Relaxed structures from a DFT study of Ga on Si's site at the 90° Shockley partial in Si (Fd-3m)

They can include metastable forms and reference structures, such as a clean host or a free molecule. Learned potentials proposed many of the starting structures, and made any amorphous part.

The defect in the dipole's cell (GaSi575, net moment 1 μB), relaxed in r2SCAN:
576
Lattice="18.8433 -18.9121 -0.0004 21.0148 18.9121 -0.0003 0 0 15.3992" pbc="T T T"
Si 16.453 -12.988 0.049
Si 23.081 -12.992 0.045
Si 18.669 -12.202 0.04
Si 25.255 -12.16 0.036
Si 11.93 -9.843 0.034
Si 14.169 -9.044 0
Si 9.705 -5.783 0.048
Si 26.256 9.06 0.001
Si 28.494 9.863 0.034
Si 15.164 12.167 0.031
Si 21.751 12.213 0.038
Si 17.334 13.006 0.037
Si 23.966 13 0.048
Si 21.004 -16.151 0.102
Si 16.55 -15.348 0.093
Si 7.474 -6.651 0.052
Si 9.695 -3.368 0.068
Si 31.771 -2.874 0.115
Si 5.063 -2.746 0.109
Si 35.351 2.763 0.104
Si 8.647 2.896 0.128
Si 30.72 3.401 0.079
Si 4.338 3.567 0.102
Si 30.713 5.812 0.054
Si 32.948 6.671 0.052
Si 17.226 15.36 0.09
Si 23.866 15.359 0.091
Si 19.407 16.163 0.095
Si 37.918 -0.396 0.176
Si 2.474 0.404 0.192
Si 35.644 0.403 0.232
Si 4.733 -0.391 0.261
Si 9.091 0.618 0.533
Si 31.314 -0.601 0.559
Si 11.362 0.628 1.422
Si 29.05 -0.618 1.454
Si 15.749 -0.395 1.688
Si 24.668 0.407 1.71
Si 26.368 -5.928 1.844
Si 26.429 -3.59 1.809
Si 13.15 -3.471 1.823
Si 19.901 -3.541 1.827
Si 28.642 -2.904 1.791
Si 15.452 -2.74 1.817
Si 22.136 -2.736 1.818
Si 22.411 -0.386 1.76
Si 18.013 0.395 1.75
Si 18.29 2.743 1.812
Si 24.973 2.753 1.824
Si 11.777 2.909 1.782
Si 27.272 3.49 1.833
Si 13.992 3.594 1.8
Si 20.526 3.55 1.825
Si 14.054 5.932 1.84
Si 15.294 -9.835 1.93
Si 21.946 -9.845 1.917
Si 28.52 -9.8 1.864
Si 17.525 -9.053 1.917
Si 24.142 -9.04 1.907
Si 30.738 -6.792 1.86
Si 17.559 -6.69 1.875
Si 24.163 -6.696 1.866
Si 13.086 -5.851 1.879
Si 19.792 -5.9 1.866
Si 20.633 5.91 1.864
Si 27.337 5.87 1.885
Si 16.26 6.701 1.862
Si 22.866 6.701 1.875
Si 9.686 6.796 1.859
Si 16.281 9.045 1.903
Si 22.898 9.064 1.916
Si 11.904 9.805 1.864
Si 25.129 9.849 1.93
Si 18.476 9.855 1.913
Si 17.691 -16.141 2.023
Si 19.889 -15.349 2.019
Si 13.09 -13.012 1.982
Si 19.784 -12.993 1.971
Si 15.317 -12.206 1.968
Si 21.982 -12.199 1.963
Si 10.814 -9.019 1.96
Si 10.827 -6.615 1.961
Si 32.915 -5.98 1.96
Si 6.316 -5.883 1.982
Si 32.851 -3.646 2.027
Si 6.242 -3.511 2.02
Si 34.981 -2.756 2.031
Si 8.464 -2.647 2.029
Si 31.955 2.664 2.033
Si 5.437 2.769 2.037
Si 34.177 3.528 2.019
Si 7.567 3.659 2.04
Si 7.507 5.991 1.967
Si 29.594 6.641 1.966
Si 29.608 9.043 1.963
Si 18.436 12.21 1.956
Si 25.105 12.22 1.967
Si 20.635 13.004 1.967
Si 20.526 15.36 2.014
Si 22.724 16.153 2.022
Si 1.397 -0.4 2.105
Si 38.996 0.41 2.098
Si 34.609 -0.409 2.198
Si 5.804 0.422 2.208
Si 8.084 -0.31 2.392
Si 32.33 0.328 2.409
Si 12.377 -0.303 3.417
Si 28.044 0.317 3.442
Si 25.752 -0.396 3.604
Si 14.673 0.405 3.589
Si 29.65 -3.75 3.739
Si 16.553 -3.537 3.749
Si 23.202 -3.53 3.746
Si 18.815 -2.75 3.747
Si 25.424 -2.74 3.725
Si 12.026 -2.644 3.74
Si 19.085 -0.399 3.686
Si 21.339 0.41 3.691
Si 15.001 2.748 3.716
Si 28.399 2.66 3.748
Si 21.611 2.762 3.748
Si 17.224 3.537 3.74
Si 10.774 3.757 3.733
Si 18.638 -9.84 3.847
Si 25.226 -9.826 3.836
Si 27.422 -9.051 3.791
Si 20.853 -9.048 3.837
Si 14.198 -6.664 3.808
Si 20.885 -6.69 3.796
Si 27.425 -6.732 3.772
Si 29.644 -6.055 3.773
Si 16.453 -5.9 3.795
Si 23.099 -5.887 3.786
Si 23.872 3.551 3.754
Si 17.327 5.893 3.781
Si 23.971 5.914 3.797
Si 10.78 6.061 3.771
Si 12.999 6.737 3.77
Si 19.54 6.699 3.793
Si 26.225 6.681 3.813
Si 13.002 9.057 3.79
Si 19.571 9.058 3.833
Si 15.199 9.834 3.831
Si 21.786 9.851 3.846
Si 16.554 -15.346 3.941
Si 16.455 -12.986 3.898
Si 23.082 -12.992 3.894
Si 18.671 -12.2 3.89
Si 25.255 -12.159 3.886
Si 11.929 -9.843 3.884
Si 14.169 -9.044 3.85
Si 7.473 -6.648 3.903
Si 9.705 -5.783 3.898
Si 9.695 -3.367 3.918
Si 30.728 3.387 3.922
Si 30.718 5.803 3.9
Si 32.949 6.67 3.902
Si 26.254 9.062 3.852
Si 28.492 9.866 3.885
Si 15.168 12.168 3.879
Si 21.752 12.212 3.886
Si 17.34 13.003 3.889
Si 23.967 12.999 3.897
Si 17.239 15.355 3.944
Si 23.866 15.359 3.94
Si 19.416 16.163 3.948
Si 21.006 -16.151 3.951
Si 31.776 -2.887 3.97
Si 5.063 -2.746 3.957
Si 37.942 -0.392 4.037
Si 2.476 0.404 4.035
Si 35.357 2.762 3.955
Si 8.647 2.896 3.977
Si 4.339 3.568 3.951
Si 4.734 -0.391 4.106
Si 35.684 0.405 4.096
Si 31.332 -0.61 4.389
Si 9.089 0.618 4.383
Si 29.067 -0.618 5.291
Si 11.36 0.627 5.272
Si 15.749 -0.395 5.541
Si 28.648 -2.901 5.639
Si 22.421 -0.385 5.608
Si 18.013 0.395 5.606
Si 24.683 0.407 5.554
Si 11.777 2.909 5.632
Si 13.992 3.594 5.65
Si 28.52 -9.8 5.713
Si 30.739 -6.79 5.708
Si 17.56 -6.689 5.724
Si 24.165 -6.694 5.715
Si 13.085 -5.85 5.729
Si 19.793 -5.899 5.716
Si 26.371 -5.925 5.693
Si 26.434 -3.587 5.656
Si 13.15 -3.47 5.673
Si 19.902 -3.54 5.676
Si 15.451 -2.739 5.668
Si 22.138 -2.734 5.667
Si 18.289 2.745 5.664
Si 24.977 2.753 5.672
Si 27.278 3.486 5.681
Si 20.525 3.55 5.678
Si 14.054 5.932 5.69
Si 20.632 5.91 5.716
Si 27.34 5.867 5.733
Si 16.261 6.698 5.71
Si 22.865 6.701 5.728
Si 9.686 6.796 5.708
Si 16.283 9.041 5.749
Si 11.904 9.806 5.713
Si 13.092 -13.011 5.831
Si 19.787 -12.991 5.82
Si 15.319 -12.205 5.817
Si 21.984 -12.197 5.812
Si 15.295 -9.834 5.779
Si 21.947 -9.843 5.767
Si 17.527 -9.052 5.767
Si 10.814 -9.018 5.809
Si 24.143 -9.038 5.756
Si 10.827 -6.615 5.81
Si 32.918 -5.985 5.81
Si 6.315 -5.882 5.833
Si 7.507 5.991 5.817
Si 29.596 6.64 5.81
Si 29.609 9.043 5.809
Si 22.897 9.065 5.768
Si 25.129 9.85 5.782
Si 18.477 9.853 5.763
Si 18.441 12.208 5.807
Si 25.104 12.221 5.818
Si 20.638 13.003 5.817
Si 17.696 -16.138 5.873
Si 19.892 -15.347 5.868
Si 32.86 -3.653 5.879
Si 6.241 -3.51 5.871
Si 34.987 -2.757 5.879
Si 8.463 -2.646 5.879
Si 39.026 0.414 5.948
Si 31.962 2.66 5.88
Si 5.436 2.769 5.887
Si 34.181 3.529 5.867
Si 7.566 3.659 5.89
Si 20.532 15.358 5.864
Si 22.729 16.153 5.873
Si 1.414 -0.399 5.955
Si 34.623 -0.409 6.046
Si 5.799 0.422 6.059
Si 8.081 -0.31 6.241
Si 32.343 0.321 6.238
Si 12.375 -0.303 7.267
Si 28.064 0.315 7.291
Si 14.671 0.406 7.439
Si 19.094 -0.399 7.537
Si 25.768 -0.396 7.45
Si 21.354 0.409 7.543
Si 27.423 -9.051 7.64
Si 20.886 -6.688 7.645
Si 27.427 -6.731 7.621
Si 29.646 -6.053 7.622
Si 16.455 -5.899 7.644
Si 23.101 -5.886 7.635
Si 29.656 -3.748 7.587
Si 16.555 -3.536 7.599
Si 23.206 -3.529 7.594
Si 18.818 -2.749 7.598
Si 25.428 -2.739 7.572
Si 12.025 -2.644 7.59
Si 14.999 2.749 7.567
Si 28.407 2.66 7.596
Si 21.615 2.761 7.599
Si 17.222 3.539 7.592
Si 23.878 3.547 7.605
Si 10.773 3.756 7.582
Si 17.325 5.896 7.633
Si 23.974 5.911 7.648
Si 10.779 6.06 7.621
Si 12.998 6.737 7.619
Si 19.539 6.7 7.645
Si 13.001 9.057 7.639
Si 16.459 -12.983 7.747
Si 23.082 -12.992 7.744
Si 18.673 -12.198 7.739
Si 25.255 -12.159 7.735
Si 11.931 -9.841 7.732
Si 18.64 -9.838 7.697
Si 25.226 -9.826 7.685
Si 14.171 -9.042 7.699
Si 20.854 -9.047 7.686
Si 14.199 -6.662 7.658
Si 9.704 -5.783 7.747
Si 30.72 5.81 7.744
Si 26.228 6.677 7.663
Si 19.57 9.059 7.685
Si 26.255 9.059 7.702
Si 15.201 9.824 7.677
Si 21.785 9.852 7.697
Si 28.493 9.864 7.734
Si 15.173 12.154 7.722
Si 21.751 12.213 7.739
Si 17.341 13 7.738
Si 23.966 13 7.749
Si 21.004 -16.151 7.802
Si 16.559 -15.342 7.79
Si 7.473 -6.65 7.752
Si 9.694 -3.367 7.768
Si 31.785 -2.889 7.816
Si 5.063 -2.746 7.809
Si 35.364 2.766 7.802
Si 8.646 2.896 7.827
Si 30.733 3.399 7.762
Si 4.338 3.568 7.802
Si 32.952 6.674 7.75
Si 17.242 15.353 7.794
Si 23.866 15.36 7.792
Si 19.418 16.162 7.795
Si 37.961 -0.391 7.876
Si 2.475 0.404 7.894
Si 35.717 0.411 7.929
Si 4.733 -0.391 7.962
Si 31.359 -0.609 8.23
Si 9.088 0.618 8.233
Si 29.098 -0.625 9.136
Si 11.359 0.628 9.122
Si 15.748 -0.395 9.389
Si 24.713 0.402 9.41
Si 26.371 -5.927 9.542
Si 26.437 -3.588 9.502
Si 13.15 -3.47 9.523
Si 19.907 -3.538 9.526
Si 28.652 -2.904 9.49
Si 15.451 -2.739 9.517
Si 22.144 -2.734 9.517
Si 22.439 -0.387 9.463
Si 18.012 0.396 9.452
Si 18.289 2.745 9.513
Si 24.986 2.75 9.524
Si 11.776 2.909 9.482
Si 27.286 3.481 9.533
Si 13.991 3.595 9.499
Si 20.526 3.551 9.526
Si 14.053 5.933 9.54
Si 15.299 -9.828 9.629
Si 21.946 -9.844 9.616
Si 28.519 -9.802 9.562
Si 17.53 -9.048 9.617
Si 24.142 -9.039 9.605
Si 30.735 -6.79 9.56
Si 17.563 -6.686 9.574
Si 24.165 -6.695 9.564
Si 32.923 -6.003 9.648
Si 13.086 -5.85 9.578
Si 19.796 -5.897 9.566
Si 20.632 5.91 9.565
Si 27.344 5.864 9.583
Si 16.259 6.702 9.563
Si 22.865 6.701 9.576
Si 9.685 6.795 9.557
Si 16.28 9.046 9.604
Si 22.898 9.065 9.617
Si 11.902 9.806 9.562
Si 25.129 9.85 9.63
Si 18.476 9.855 9.615
Si 17.691 -16.14 9.724
Si 19.889 -15.348 9.719
Si 13.101 -12.999 9.68
Si 19.785 -12.992 9.671
Si 15.325 -12.197 9.666
Si 21.983 -12.199 9.663
Si 10.815 -9.018 9.659
Si 10.827 -6.615 9.66
Si 6.316 -5.883 9.683
Si 32.864 -3.681 9.718
Si 6.242 -3.511 9.721
Si 34.981 -2.756 9.721
Si 8.463 -2.647 9.729
Si 31.978 2.687 9.708
Si 5.436 2.768 9.737
Si 34.19 3.546 9.712
Si 7.566 3.659 9.74
Si 7.506 5.99 9.666
Si 29.599 6.638 9.66
Si 29.61 9.041 9.659
Si 18.437 12.209 9.66
Si 25.104 12.221 9.668
Si 20.635 13.005 9.669
Si 20.528 15.361 9.716
Si 22.726 16.154 9.725
Si 1.402 -0.399 9.813
Si 39.007 0.411 9.809
Si 34.649 -0.4 9.86
Si 5.801 0.422 9.91
Si 32.403 0.368 10.039
Si 8.082 -0.31 10.092
Si 12.376 -0.303 11.117
Si 28.135 0.307 11.157
Si 25.806 -0.406 11.312
Si 14.671 0.406 11.288
Si 29.642 -3.76 11.442
Si 16.555 -3.536 11.448
Si 23.211 -3.53 11.445
Si 18.818 -2.749 11.446
Si 25.437 -2.745 11.425
Si 12.025 -2.644 11.439
Si 19.091 -0.399 11.383
Si 21.35 0.409 11.385
Si 15 2.749 11.416
Si 28.425 2.661 11.448
Si 21.616 2.761 11.447
Si 17.222 3.539 11.441
Si 10.773 3.757 11.433
Si 18.639 -9.839 11.547
Si 25.221 -9.831 11.535
Si 27.417 -9.059 11.49
Si 14.171 -9.041 11.549
Si 20.854 -9.048 11.537
Si 14.2 -6.662 11.508
Si 20.887 -6.689 11.495
Si 27.417 -6.741 11.471
Si 29.631 -6.061 11.473
Si 16.455 -5.898 11.494
Si 23.102 -5.887 11.485
Si 23.878 3.548 11.452
Si 17.325 5.895 11.482
Si 23.974 5.912 11.496
Si 10.779 6.062 11.471
Si 12.998 6.739 11.469
Si 19.539 6.7 11.494
Si 26.228 6.678 11.51
Si 13 9.058 11.489
Si 19.57 9.059 11.535
Si 15.197 9.834 11.534
Si 21.785 9.852 11.546
Si 16.551 -15.346 11.641
Si 16.455 -12.985 11.598
Si 23.08 -12.994 11.594
Si 18.671 -12.2 11.59
Si 25.252 -12.163 11.585
Si 11.932 -9.839 11.582
Si 7.474 -6.651 11.602
Si 9.705 -5.783 11.597
Si 9.695 -3.368 11.618
Si 31.77 -2.923 11.624
Si 30.747 3.396 11.608
Si 30.725 5.808 11.594
Si 32.953 6.676 11.599
Si 26.256 9.06 11.551
Si 28.494 9.863 11.583
Si 15.164 12.168 11.583
Si 21.751 12.213 11.588
Si 17.335 13.006 11.589
Si 23.966 13 11.598
Si 17.231 15.36 11.641
Si 23.866 15.36 11.642
Si 19.41 16.164 11.648
Si 21.003 -16.152 11.653
Si 5.063 -2.746 11.659
Si 37.929 -0.392 11.741
Si 2.474 0.403 11.744
Si 35.352 2.766 11.654
Si 8.647 2.896 11.677
Si 4.337 3.566 11.652
Si 4.733 -0.391 11.811
Si 35.664 0.407 11.796
Ga 31.373 -0.603 12.005
Si 9.089 0.618 12.083
Si 11.36 0.628 12.971
Si 29.063 -0.622 13.085
Si 15.749 -0.395 13.238
Si 24.7 0.403 13.245
Si 28.643 -2.907 13.348
Si 22.43 -0.387 13.302
Si 18.012 0.395 13.3
Si 11.777 2.909 13.332
Si 13.992 3.595 13.349
Si 28.518 -9.801 13.413
Si 30.732 -6.792 13.407
Si 17.561 -6.689 13.424
Si 24.161 -6.7 13.416
Si 13.086 -5.85 13.428
Si 19.795 -5.899 13.415
Si 26.366 -5.934 13.394
Si 26.432 -3.598 13.361
Si 13.15 -3.47 13.372
Si 19.905 -3.54 13.374
Si 15.452 -2.739 13.366
Si 22.143 -2.735 13.365
Si 18.289 2.745 13.362
Si 24.984 2.75 13.369
Si 27.285 3.485 13.375
Si 20.526 3.551 13.375
Si 14.053 5.933 13.389
Si 20.632 5.91 13.414
Si 27.343 5.866 13.43
Si 16.259 6.702 13.412
Si 22.866 6.701 13.425
Si 9.685 6.795 13.408
Si 11.902 9.805 13.413
Si 13.091 -13.005 13.53
Si 19.784 -12.994 13.521
Si 15.319 -12.203 13.518
Si 21.981 -12.2 13.513
Si 15.295 -9.833 13.479
Si 21.944 -9.847 13.467
Si 17.527 -9.051 13.467
Si 10.815 -9.019 13.509
Si 24.14 -9.043 13.456
Si 10.827 -6.615 13.51
Si 32.909 -5.979 13.513
Si 6.316 -5.883 13.532
Si 7.506 5.99 13.517
Si 29.599 6.637 13.509
Si 16.28 9.046 13.453
Si 29.61 9.04 13.509
Si 22.898 9.065 13.466
Si 25.13 9.849 13.479
Si 18.475 9.856 13.464
Si 18.436 12.211 13.507
Si 25.105 12.22 13.517
Si 20.634 13.004 13.518
Si 17.689 -16.14 13.574
Si 19.887 -15.349 13.569
Si 32.835 -3.647 13.567
Si 6.242 -3.511 13.571
Si 34.965 -2.754 13.572
Si 8.464 -2.647 13.579
Si 31.952 2.694 13.591
Si 5.436 2.768 13.587
Si 34.18 3.535 13.569
Si 7.566 3.659 13.59
Si 20.526 15.36 13.564
Si 22.725 16.153 13.574
Si 1.401 -0.4 13.661
Si 34.552 -0.413 13.722
Si 39.005 0.412 13.656
Si 5.802 0.422 13.76
Si 8.083 -0.31 13.942
Si 32.261 0.376 13.995
Si 12.377 -0.303 14.966
Si 28.018 0.323 15.01
Si 14.672 0.406 15.138
Si 19.091 -0.399 15.231
Si 25.736 -0.401 15.167
Si 21.349 0.409 15.232
Si 27.422 -9.052 15.341
Si 20.883 -6.691 15.346
Si 27.425 -6.732 15.323
Si 29.645 -6.057 15.325
Si 16.454 -5.9 15.344
Si 23.097 -5.89 15.336
Si 29.649 -3.752 15.293
Si 16.555 -3.537 15.297
Si 23.201 -3.533 15.296
Si 18.817 -2.75 15.295
Si 25.422 -2.747 15.274
Si 12.026 -2.644 15.289
Si 15 2.749 15.266
Si 28.395 2.665 15.302
Si 21.615 2.76 15.295
Si 17.223 3.539 15.29
Si 23.877 3.548 15.299
Si 10.774 3.757 15.283
Si 17.325 5.895 15.332
Si 23.974 5.912 15.345
Si 10.78 6.061 15.321
Si 12.999 6.737 15.319
Si 19.54 6.7 15.343
Si 13.001 9.057 15.339
Si 18.637 -9.842 15.397
Si 25.225 -9.826 15.386
Si 20.852 -9.05 15.387
Si 14.199 -6.663 15.358
Si 26.228 6.679 15.359
Si 19.57 9.059 15.383
Si 15.197 9.833 15.382
Si 21.785 9.852 15.396
